Relaxed surfaces of PbCa20Se18As6Sn6Hg (P-31m)

Miller indices refer to the conventional cell with roughly a = 7.2 Å, c = 31.3 Å. A slab's termination, or an adsorbate's site, needn't be the most stable one. Unless it was free, the lattice is the bulk crystal's, which may come from another functional.

A (0001) slab (6 As, 20 Ca, 1 Hg, 1 Pb, 18 Se and 6 Sn atoms), relaxed in PBEsol with the first 36 atoms held:
52
Lattice="7.1651 0 0 -3.5825 6.2051 0 0 0 43.8209" pbc="T T F"
Se 2.394 0 12.44
Se -1.197 2.073 12.44
Se 2.386 4.132 12.44
Ca 4.771 0 14.139
Ca 1.197 2.073 14.139
Ca -2.386 4.132 14.139
Se 0 0 15.834
Se 3.583 2.068 15.838
Se 0 4.137 15.838
Ca 2.37 0 17.535
Ca -1.185 2.052 17.535
Ca 2.398 4.153 17.535
Se 4.72 0 19.229
Se 1.222 2.117 19.229
Se -2.36 4.088 19.229
Pb 0 0 20.986
Ca 3.583 2.068 20.986
Ca 0 4.137 20.986
Se 2.445 0 22.742
Se -1.222 2.117 22.742
Se 2.36 4.088 22.742
Ca 4.795 0 24.436
Ca 1.185 2.052 24.436
Ca -2.398 4.153 24.436
Se 0 0 26.137
Se 3.583 2.068 26.133
Se 0 4.137 26.133
Ca 2.394 0 27.832
Ca -1.197 2.073 27.832
Ca 2.386 4.132 27.832
Se 4.771 0 29.531
Se 1.197 2.073 29.531
Se -2.386 4.132 29.531
Ca 0 0 31.201
Ca 3.583 2.068 31.231
Ca 0 4.137 31.231
Sn 2.389 0 7.513
Sn -1.194 2.069 7.513
Sn 2.388 4.137 7.513
As 4.778 0 8.949
As 1.194 2.068 8.949
As -2.389 4.138 8.949
Ca 3.583 2.068 10.749
Ca 0 4.137 10.749
Ca 0 0 10.753
As 2.343 0 33.027
As -1.172 2.029 33.027
As 2.411 4.176 33.027
Sn 4.752 0 34.45
Sn 1.206 2.089 34.45
Sn -2.376 4.116 34.45
Hg 0 0 36.586

A (0001) slab (12 As, 40 Ca, 2 Hg, 2 Pb, 36 Se and 12 Sn atoms), relaxed in PBEsol:
104
Lattice="7.1651 0 0 0 12.4103 0 0 0 45.6703" pbc="T T F"
Hg 7.146 0 7.292
Sn 2.441 0 9.342
Sn 5.945 2.113 9.373
Sn 2.405 4.166 9.363
Sn 5.938 6.205 9.391
Sn 2.405 8.244 9.363
Sn 5.945 10.297 9.373
As 1.2 2.063 10.739
As 1.2 10.348 10.739
As 4.84 0 10.79
As 1.175 6.205 10.804
As 4.748 4.171 10.852
As 4.748 8.24 10.852
Ca 0.024 0 12.591
Ca 3.586 2.067 12.589
Ca 7.162 4.135 12.597
Ca 3.559 6.205 12.635
Ca 7.162 8.275 12.597
Ca 3.586 10.344 12.589
Se 2.396 0 14.283
Se 5.976 2.063 14.283
Se 2.379 4.125 14.297
Se 5.97 6.205 14.298
Se 2.379 8.285 14.297
Se 5.976 10.347 14.283
Ca 4.776 0 15.986
Ca 1.196 2.07 15.991
Ca 4.78 4.129 15.987
Ca 1.183 6.205 15.992
Ca 4.78 8.281 15.987
Ca 1.196 10.34 15.991
Se 0 0 17.686
Se 3.584 2.066 17.686
Se 7.163 4.134 17.69
Se 3.582 6.205 17.682
Se 7.163 8.276 17.69
Se 3.584 10.344 17.686
Ca 2.371 0 19.386
Ca 5.98 2.052 19.386
Ca 2.398 4.152 19.383
Ca 5.951 6.205 19.384
Ca 2.398 8.258 19.383
Ca 5.98 10.358 19.386
Se 4.721 0 21.08
Se 1.223 2.117 21.079
Se 4.804 4.088 21.079
Se 1.137 6.205 21.077
Se 4.804 8.322 21.079
Se 1.223 10.293 21.079
Pb 0.002 0 22.836
Ca 3.582 2.068 22.836
Ca 0 4.137 22.834
Pb 3.581 6.205 22.834
Ca 0 8.273 22.834
Ca 3.582 10.342 22.836
Se 2.445 0 24.593
Se 5.944 2.117 24.591
Se 2.36 4.088 24.592
Se 6.027 6.205 24.59
Se 2.36 8.322 24.592
Se 5.944 10.293 24.591
Ca 4.797 0 26.286
Ca 1.185 2.053 26.287
Ca 4.768 4.153 26.284
Ca 1.211 6.205 26.285
Ca 4.768 8.257 26.284
Ca 1.185 10.357 26.287
Se 0.001 0 27.988
Se 3.584 2.071 27.981
Se 7.164 4.139 27.984
Se 3.582 6.205 27.984
Se 7.164 8.271 27.984
Se 3.584 10.34 27.981
Ca 2.399 0 29.678
Ca 5.967 2.076 29.683
Ca 2.387 4.135 29.679
Ca 5.972 6.205 29.684
Ca 2.387 8.275 29.679
Ca 5.967 10.334 29.683
Se 4.777 0 31.372
Se 1.204 2.08 31.373
Se 4.772 4.142 31.387
Se 1.187 6.205 31.387
Se 4.772 8.268 31.387
Se 1.204 10.33 31.373
Ca 0.024 0 33.036
Ca 3.586 2.07 33.073
Ca 7.162 4.139 33.081
Ca 3.559 6.205 33.079
Ca 7.162 8.272 33.081
Ca 3.586 10.34 33.073
As 6 2.034 34.818
As 6 10.376 34.818
As 2.407 0 34.867
As 2.383 4.143 34.932
As 5.908 6.205 34.88
As 2.383 8.268 34.932
Sn 4.809 0 36.279
Sn 1.178 2.039 36.307
Sn 4.803 4.092 36.297
Sn 1.141 6.205 36.328
Sn 4.803 8.318 36.297
Sn 1.178 10.371 36.307
Hg 3.602 6.205 38.379

A (2-1-16) slab (24 As, 80 Ca, 4 Hg, 4 Pb, 72 Se and 24 Sn atoms), relaxed in PBEsol with the first 104 atoms held:
208
Lattice="12.4103 0 0 0 37.4364 0 0 0 24.033" pbc="T T F"
Sn 6.205 6.249 10.443
Ca 6.205 2.192 10.549
Sn 2.092 6.225 10.477
Sn 10.318 6.225 10.477
Hg 0 8.433 10.55
As 0 12.47 10.508
As 4.168 12.501 10.464
As 8.242 12.501 10.464
Ca 2.068 14.649 10.534
Ca 10.342 14.649 10.534
Se 0 16.724 10.537
Se 4.132 16.728 10.53
Se 8.278 16.728 10.53
Ca 2.073 18.802 10.532
Ca 6.205 18.806 10.525
Ca 10.337 18.802 10.532
Se 0 20.877 10.525
Se 4.137 20.88 10.528
Se 8.274 20.88 10.528
Ca 2.052 22.95 10.532
Ca 10.358 22.95 10.532
Ca 6.205 22.965 10.509
Se 4.088 25.011 10.542
Se 8.322 25.011 10.542
Se 0 25.06 10.473
Ca 2.068 27.151 10.55
Pb 6.205 27.151 10.55
Ca 10.342 27.151 10.55
Se 0 0.143 10.563
Se 4.132 0.138 10.57
Se 8.278 0.138 10.57
Ca 2.068 2.217 10.566
Ca 10.342 2.217 10.566
As 0 4.396 10.592
As 4.168 4.365 10.636
As 8.242 4.365 10.636
Sn 2.092 10.641 10.623
Sn 10.318 10.641 10.623
Ca 6.205 14.674 10.551
Se 0 29.243 10.627
Se 4.088 29.291 10.558
Se 8.322 29.291 10.558
Ca 6.205 31.337 10.591
Ca 2.052 31.353 10.568
Ca 10.358 31.353 10.568
Se 0 33.426 10.575
Se 4.137 33.423 10.572
Se 8.274 33.423 10.572
Ca 2.073 35.501 10.568
Ca 6.205 35.496 10.575
Ca 10.337 35.501 10.568
Sn 6.205 10.617 10.657
Sn 0 4.192 13.376
Sn 4.113 4.168 13.41
Sn 8.297 4.168 13.41
As 2.037 10.444 13.397
As 6.205 10.413 13.441
As 10.373 10.444 13.397
Ca 0 20.908 13.442
Se 6.205 23.003 13.406
Ca 0 0.135 13.482
Ca 4.137 0.16 13.499
Ca 8.274 0.16 13.499
As 6.205 2.339 13.525
Hg 6.205 6.376 13.483
Ca 0 12.617 13.484
Ca 4.137 12.592 13.467
Ca 8.274 12.592 13.467
Se 2.073 14.671 13.463
Se 6.205 14.666 13.47
Se 10.337 14.671 13.463
Ca 0 16.749 13.458
Ca 4.132 16.745 13.465
Ca 8.278 16.745 13.465
Se 2.068 18.823 13.461
Se 6.205 18.82 13.458
Se 10.342 18.823 13.461
Ca 4.153 20.893 13.465
Ca 8.258 20.893 13.465
Se 2.117 22.954 13.475
Se 10.293 22.954 13.475
Pb 0 25.094 13.483
Ca 4.137 25.094 13.483
Ca 8.274 25.094 13.483
Se 2.117 27.234 13.491
Se 10.293 27.234 13.491
Ca 0 29.28 13.524
Ca 4.153 29.296 13.501
Ca 8.258 29.296 13.501
Se 2.068 31.366 13.505
Se 6.205 31.369 13.508
Se 10.342 31.366 13.505
Ca 0 33.439 13.508
Ca 4.132 33.444 13.501
Ca 8.278 33.444 13.501
Se 2.073 35.517 13.503
Se 6.205 35.522 13.496
Se 10.337 35.517 13.503
As 2.037 2.308 13.569
As 10.373 2.308 13.569
Sn 0 8.56 13.59
Sn 4.113 8.584 13.556
Sn 8.297 8.584 13.556
Se 6.205 27.186 13.56
Hg 6.205 10.459 7.457
Se 2.069 22.981 7.549
Se 10.342 22.981 7.549
Se 6.205 27.162 7.484
Se 2.06 2.223 7.593
Se 6.205 2.213 7.571
Se 10.35 2.223 7.593
As 2.078 14.632 7.565
As 10.332 14.632 7.565
As 6.205 14.723 7.577
Se 2.057 18.838 7.561
Se 10.353 18.838 7.561
Se 6.205 18.853 7.557
Se 6.205 22.98 7.562
Ca 0 25.068 7.64
Se 2.13 27.112 7.603
Se 10.281 27.112 7.603
Se 6.205 31.338 7.611
Se 2.118 31.4 7.616
Se 10.292 31.4 7.616
Se 2.069 35.506 7.591
Se 6.205 35.52 7.594
Se 10.341 35.506 7.591
Ca 0 0.12 7.714
Ca 4.127 0.124 7.717
Ca 8.283 0.124 7.717
Ca 0 4.267 7.714
As 2.122 6.463 7.705
As 6.205 6.475 7.726
As 10.288 6.463 7.705
Sn 0 8.18 7.694
Sn 0 12.863 7.698
Sn 4.197 12.946 7.694
Sn 8.213 12.946 7.694
Ca 0 16.761 7.676
Ca 4.125 16.796 7.676
Ca 8.285 16.796 7.676
Ca 0 20.912 7.664
Ca 4.129 20.905 7.672
Ca 8.281 20.905 7.672
Ca 4.152 25.045 7.687
Ca 8.258 25.045 7.687
Pb 0 29.249 7.697
Ca 4.138 29.257 7.704
Ca 8.272 29.257 7.704
Ca 0 33.421 7.714
Ca 4.162 33.437 7.724
Ca 8.248 33.437 7.724
Ca 4.137 4.225 7.757
Ca 8.273 4.225 7.757
Sn 4.183 8.218 8.437
Sn 8.228 8.218 8.437
Sn 2.022 6.592 15.596
Sn 10.388 6.592 15.596
Sn 2.008 1.864 16.339
Sn 6.205 1.946 16.335
Sn 10.402 1.864 16.339
Sn 6.205 6.629 16.339
As 0 8.334 16.307
As 4.083 8.346 16.329
As 8.327 8.346 16.329
Ca 6.205 10.543 16.319
Ca 2.068 10.584 16.277
Ca 10.342 10.584 16.277
Ca 2.078 14.685 16.317
Ca 6.205 14.69 16.319
Ca 10.332 14.685 16.317
Ca 2.043 18.809 16.309
Ca 6.205 18.824 16.319
Ca 10.367 18.809 16.309
Ca 2.067 22.988 16.329
Pb 6.205 22.997 16.336
Ca 10.343 22.988 16.329
Ca 2.053 27.201 16.346
Ca 10.357 27.201 16.346
Se 4.145 12.587 16.44
Se 8.265 12.587 16.44
Se 0 16.726 16.439
Se 4.136 16.74 16.442
Se 8.274 16.74 16.442
Se 4.087 20.846 16.417
Se 8.324 20.846 16.417
Se 0 20.908 16.422
Se 4.076 25.134 16.43
Se 8.335 25.134 16.43
Ca 6.205 27.177 16.393
Ca 2.076 31.341 16.361
Ca 6.205 31.333 16.369
Ca 10.334 31.341 16.361
Ca 2.08 35.45 16.357
Ca 6.205 35.485 16.357
Ca 10.33 35.45 16.357
As 0 0.086 16.456
As 4.127 0.177 16.468
As 8.283 0.177 16.468
Se 0 12.596 16.462
Se 0 25.084 16.549
Se 0 29.266 16.471
Se 4.137 29.265 16.484
Se 8.274 29.265 16.484
Se 0 33.392 16.476
Se 4.148 33.408 16.472
Se 8.263 33.408 16.472
Hg 0 4.351 16.576

A (2-1-13) slab (24 As, 80 Ca, 4 Hg, 4 Pb, 72 Se and 24 Sn atoms), relaxed in PBEsol with the first 113 atoms held:
208
Lattice="12.4103 0 0 6.2051 32.4801 0 0 0 30.9459" pbc="T T F"
Ca 2.068 6.112 12.102
Ca 6.205 6.083 12.092
Ca 10.342 6.112 12.102
Ca 4.137 16.885 12.083
Ca 8.274 16.885 12.083
Ca 12.41 16.913 12.093
Pb 6.205 27.738 12.092
Ca 10.342 27.738 12.092
Ca 14.479 27.738 12.092
As 6.205 14.78 12.649
As 10.373 14.798 12.597
As 14.447 14.798 12.597
Se 12.41 25.704 12.585
Se 4.132 4.111 12.669
Se 8.278 4.111 12.669
Se 12.41 4.114 12.661
Se 8.322 25.676 12.664
Se 16.498 25.676 12.664
Ca 2.073 2.115 13.228
Ca 6.205 2.112 13.236
Ca 10.337 2.115 13.228
Ca 6.205 23.698 13.187
Ca 10.358 23.689 13.213
Ca 14.463 23.689 13.213
Sn 12.41 13.037 13.294
Sn 4.113 13.05 13.255
Sn 8.297 13.05 13.255
Se 4.137 0.116 13.795
Se 8.274 0.116 13.795
Se 12.41 0.119 13.797
Hg 6.205 10.905 13.783
Se 8.274 21.695 13.77
Se 12.41 21.692 13.768
Se 16.547 21.695 13.77
Sn 4.113 8.761 14.311
Sn 8.297 8.761 14.311
Sn 12.41 8.774 14.271
Ca 6.205 19.699 14.329
Ca 10.337 19.696 14.337
Ca 14.483 19.696 14.337
Ca 8.258 30.602 14.352
Ca 12.41 30.593 14.378
Ca 16.563 30.602 14.352
As 6.205 7.031 14.917
Se 4.132 17.699 14.897
Se 8.278 17.699 14.897
Se 12.41 17.697 14.904
Se 10.293 28.615 14.901
Se 14.527 28.615 14.901
As 2.037 7.013 14.968
As 10.373 7.013 14.968
Se 6.205 28.587 14.98
Ca 4.137 4.926 15.482
Ca 8.274 4.926 15.482
Ca 12.41 4.898 15.472
Ca 6.205 15.728 15.474
Ca 10.342 15.699 15.464
Ca 14.479 15.699 15.464
Ca 8.274 26.553 15.473
Pb 12.41 26.553 15.473
Ca 16.547 26.553 15.473
Se 2.073 2.926 16.049
Se 6.205 2.929 16.041
Se 10.337 2.926 16.049
As 4.168 13.612 15.978
As 8.242 13.612 15.978
As 12.41 13.595 16.029
Se 6.205 24.519 15.966
Se 10.293 24.491 16.045
Se 14.527 24.491 16.045
Ca 4.132 0.93 16.609
Ca 8.278 0.93 16.609
Ca 12.41 0.927 16.617
Sn 10.318 11.865 16.635
Sn 14.503 11.865 16.635
Ca 8.258 22.503 16.594
Ca 12.41 22.512 16.568
Ca 16.563 22.503 16.594
Sn 6.205 11.851 16.674
Se 6.205 20.506 17.149
Hg 12.41 9.72 17.163
Se 10.342 20.51 17.15
Se 14.479 20.51 17.15
Se 8.274 31.41 17.176
Se 12.41 31.414 17.178
Se 16.547 31.41 17.176
Sn 2.092 7.575 17.691
Sn 6.205 7.589 17.652
Sn 10.318 7.575 17.691
Ca 4.132 18.51 17.718
Ca 8.278 18.51 17.718
Ca 12.41 18.513 17.71
Ca 10.358 29.417 17.733
Ca 14.463 29.417 17.733
Ca 6.205 29.408 17.759
As 4.168 5.828 18.348
As 8.242 5.828 18.348
As 12.41 5.845 18.297
Se 6.205 16.511 18.285
Se 10.337 16.514 18.277
Se 14.484 16.514 18.277
Se 8.322 27.429 18.281
Se 16.498 27.429 18.281
Se 12.41 27.401 18.361
Ca 4.137 14.514 18.844
Ca 8.274 14.514 18.844
Ca 2.068 3.741 18.863
Ca 6.205 3.712 18.853
Ca 10.342 3.741 18.863
Ca 12.41 14.542 18.854
Pb 6.205 25.367 18.854
Ca 10.342 25.367 18.854
Ca 14.479 25.367 18.854
Sn 12.41 11.092 7.843
As 6.205 9.183 7.991
Se 6.205 30.564 8.097
As 2.077 9.336 8.23
As 10.334 9.336 8.23
Sn 4.233 10.998 8.452
Sn 8.177 10.998 8.452
Pb 12.41 28.631 8.781
Ca 4.139 7.242 8.864
Ca 8.272 7.242 8.864
Ca 12.41 7.284 8.862
Ca 8.043 28.714 8.851
Ca 16.777 28.714 8.851
Se 6.205 26.596 9.127
Se 2.059 5.292 9.247
Se 6.205 5.255 9.229
Se 10.352 5.292 9.247
Se 10.327 26.857 9.194
Se 14.494 26.857 9.194
Ca 12.41 3.337 9.924
Ca 4.127 3.356 9.926
Ca 8.284 3.356 9.926
Ca 12.41 24.802 9.907
Ca 8.261 24.747 9.967
Ca 16.559 24.747 9.967
Se 6.205 1.318 10.333
Se 10.35 22.846 10.322
Se 14.47 22.846 10.322
Se 2.087 1.354 10.356
Se 10.323 1.354 10.356
Se 6.205 22.813 10.359
Hg 12.41 12.094 10.56
Ca 6.205 31.809 10.699
Sn 2.178 9.95 10.949
Sn 6.205 9.947 10.864
Sn 10.232 9.95 10.949
Ca 12.41 20.858 11.042
Ca 4.133 20.844 11.054
Ca 8.278 20.844 11.054
Ca 10.324 31.983 11.051
Ca 14.496 31.983 11.051
Se 6.205 18.864 11.443
Se 10.342 18.875 11.445
Se 14.479 18.875 11.445
Se 8.396 29.825 11.44
Se 12.41 29.797 11.355
Se 16.425 29.825 11.44
As 4.186 8.175 11.624
As 8.224 8.175 11.624
As 12.41 8.307 11.569
As 10.386 12.445 19.323
As 14.434 12.445 19.323
Se 12.41 23.283 19.318
As 6.205 12.31 19.386
Se 8.263 23.268 19.362
Se 16.557 23.268 19.362
Se 4.122 1.79 19.454
Se 8.289 1.79 19.454
Se 12.41 1.761 19.478
Ca 6.205 21.329 19.891
Ca 10.368 21.358 19.896
Ca 14.453 21.358 19.896
Ca 8.278 32.219 19.926
Ca 16.542 32.219 19.926
Ca 12.41 32.274 19.923
Sn 4.032 10.673 20.001
Sn 8.378 10.673 20.001
Sn 12.41 10.697 20.065
Hg 6.205 8.529 20.4
Se 10.404 30.375 20.54
Se 14.416 30.375 20.54
Se 4.132 19.345 20.564
Se 8.278 19.345 20.564
Se 12.41 19.342 20.559
Se 6.205 30.188 20.614
Ca 6.205 17.378 21.004
Ca 10.34 17.378 21.002
Ca 14.48 17.378 21.002
Ca 8.52 28.391 20.978
Ca 16.3 28.391 20.978
Ca 12.41 28.021 21.172
Se 10.183 26.37 21.541
Se 14.637 26.37 21.541
Se 4.146 15.373 21.675
Se 8.264 15.373 21.675
Se 12.41 15.405 21.69
Ca 6.205 13.411 22.086
Ca 10.344 13.455 22.079
Ca 14.477 13.455 22.079
Sn 1.977 9.67 22.503
Sn 10.433 9.67 22.503
As 4.131 11.326 22.714
As 8.279 11.326 22.714
As 12.41 11.485 22.931
Sn 6.205 9.568 23.111

A (2-1-12) slab (18 As, 60 Ca, 3 Hg, 3 Pb, 54 Se and 18 Sn atoms), relaxed in PBEsol with the first 64 atoms held:
156
Lattice="12.4103 0 0 0 31.4767 0 0 0 27.5441" pbc="T T F"
As 0 9.561 11.827
Ca 2.052 25.124 11.833
Ca 6.205 25.131 11.806
Ca 10.358 25.124 11.833
As 4.168 9.549 11.88
As 8.242 9.549 11.88
Ca 0 0.637 12.25
Ca 4.153 0.644 12.223
Ca 8.258 0.644 12.223
As 2.037 16.219 12.176
As 6.205 16.207 12.228
As 10.373 16.219 12.176
Ca 2.068 7.53 12.616
Ca 6.205 7.5 12.609
Ca 10.342 7.53 12.616
Se 0 23.198 12.599
Se 4.137 23.202 12.6
Se 8.274 23.202 12.6
Sn 4.113 14.552 13.017
Sn 8.297 14.552 13.017
Se 2.117 30.203 12.982
Se 10.293 30.203 12.982
Sn 0 14.543 13.057
Se 6.205 30.184 13.064
Se 0 5.604 13.386
Se 4.132 5.602 13.394
Se 8.278 5.602 13.394
Ca 2.073 21.275 13.379
Ca 6.205 21.277 13.371
Ca 10.337 21.275 13.379
Hg 6.205 12.476 13.772
Pb 0 28.215 13.772
Ca 4.137 28.215 13.772
Ca 8.274 28.215 13.772
Se 4.132 19.351 14.15
Se 8.278 19.351 14.15
Ca 2.073 3.677 14.165
Ca 6.205 3.675 14.173
Ca 10.337 3.677 14.165
Se 0 19.349 14.158
Sn 0 10.41 14.487
Sn 4.113 10.401 14.527
Sn 8.297 10.401 14.527
Se 6.205 26.245 14.48
Se 2.117 26.226 14.562
Se 10.293 26.226 14.562
Se 0 1.754 14.945
Se 4.137 1.75 14.944
Se 8.274 1.75 14.944
Ca 2.068 17.423 14.928
Ca 10.342 17.423 14.928
Ca 6.205 17.452 14.935
As 6.205 8.746 15.316
Ca 0 24.315 15.294
Ca 4.153 24.309 15.321
Ca 8.258 24.309 15.321
As 2.037 8.734 15.368
As 10.373 8.734 15.368
As 0 15.391 15.717
As 4.168 15.404 15.664
As 8.242 15.404 15.664
Ca 2.052 31.305 15.711
Ca 6.205 31.299 15.738
Ca 10.358 31.305 15.711
Se 2.237 27.639 7.623
Se 10.173 27.639 7.623
Sn 0 11.953 7.782
As 6.205 10.11 8.228
Ca 0 26.015 8.259
As 2.064 10.244 8.355
As 10.346 10.244 8.355
Ca 3.914 25.719 8.445
Ca 8.497 25.719 8.445
Sn 4.195 11.931 8.458
Sn 8.215 11.931 8.458
Se 6.205 24.052 9.07
Ca 0 8.243 9.238
Se 2.018 23.861 9.154
Se 10.393 23.861 9.154
Ca 4.132 8.22 9.272
Ca 8.278 8.22 9.272
Se 0 30.961 9.701
Se 2.056 6.343 9.877
Se 6.205 6.316 9.861
Se 10.354 6.343 9.877
Ca 0 22.007 10.009
Ca 4.123 22.044 9.982
Ca 8.287 22.044 9.982
Ca 1.832 28.978 10.036
Ca 10.578 28.978 10.036
Hg 0 13.291 10.384
Pb 6.205 28.919 10.458
Se 2.091 20.092 10.646
Se 6.205 20.138 10.638
Se 10.319 20.092 10.646
Ca 0 4.42 10.769
Ca 4.128 4.475 10.772
Ca 8.282 4.475 10.772
Sn 2.128 11.159 11.006
Sn 6.205 11.164 10.991
Sn 10.283 11.159 11.006
Se 0 26.973 11.038
Se 4.181 27.149 11.051
Se 8.229 27.149 11.051
Se 6.205 2.465 11.385
Se 2.128 2.565 11.478
Se 10.282 2.565 11.478
Ca 0 18.243 11.519
Ca 4.155 18.202 11.528
Ca 8.256 18.202 11.528
Ca 0 6.71 16.025
Ca 4.155 6.75 16.016
Ca 8.256 6.75 16.016
Se 2.128 22.388 16.066
Se 10.282 22.388 16.066
Se 6.205 22.487 16.16
Sn 2.128 13.793 16.539
Sn 10.283 13.793 16.539
Se 4.181 29.28 16.493
Se 8.229 29.28 16.493
Se 0 29.456 16.506
Sn 6.205 13.789 16.553
Ca 0 20.532 16.775
Ca 4.128 20.478 16.772
Ca 8.282 20.478 16.772
Se 6.205 4.815 16.906
Se 2.091 4.861 16.898
Se 10.319 4.861 16.898
Pb 6.205 27.511 17.086
Hg 0 11.661 17.16
Ca 0 2.946 17.536
Ca 1.832 27.452 17.508
Ca 10.578 27.452 17.508
Ca 4.123 2.909 17.562
Ca 8.287 2.909 17.562
Se 2.056 18.61 17.667
Se 6.205 18.637 17.683
Se 10.354 18.61 17.667
Se 0 25.468 17.843
Ca 0 16.71 18.306
Ca 4.132 16.733 18.273
Ca 8.278 16.733 18.273
Se 2.018 1.092 18.39
Se 10.393 1.092 18.39
Se 6.205 0.901 18.474
Sn 4.195 13.022 19.086
Sn 8.215 13.022 19.086
Ca 3.914 30.71 19.099
Ca 8.497 30.71 19.099
As 2.064 14.709 19.189
As 10.346 14.709 19.189
As 6.205 14.843 19.316
Ca 0 30.415 19.285
Sn 0 12.999 19.762
Se 2.237 28.79 19.921
Se 10.173 28.79 19.921
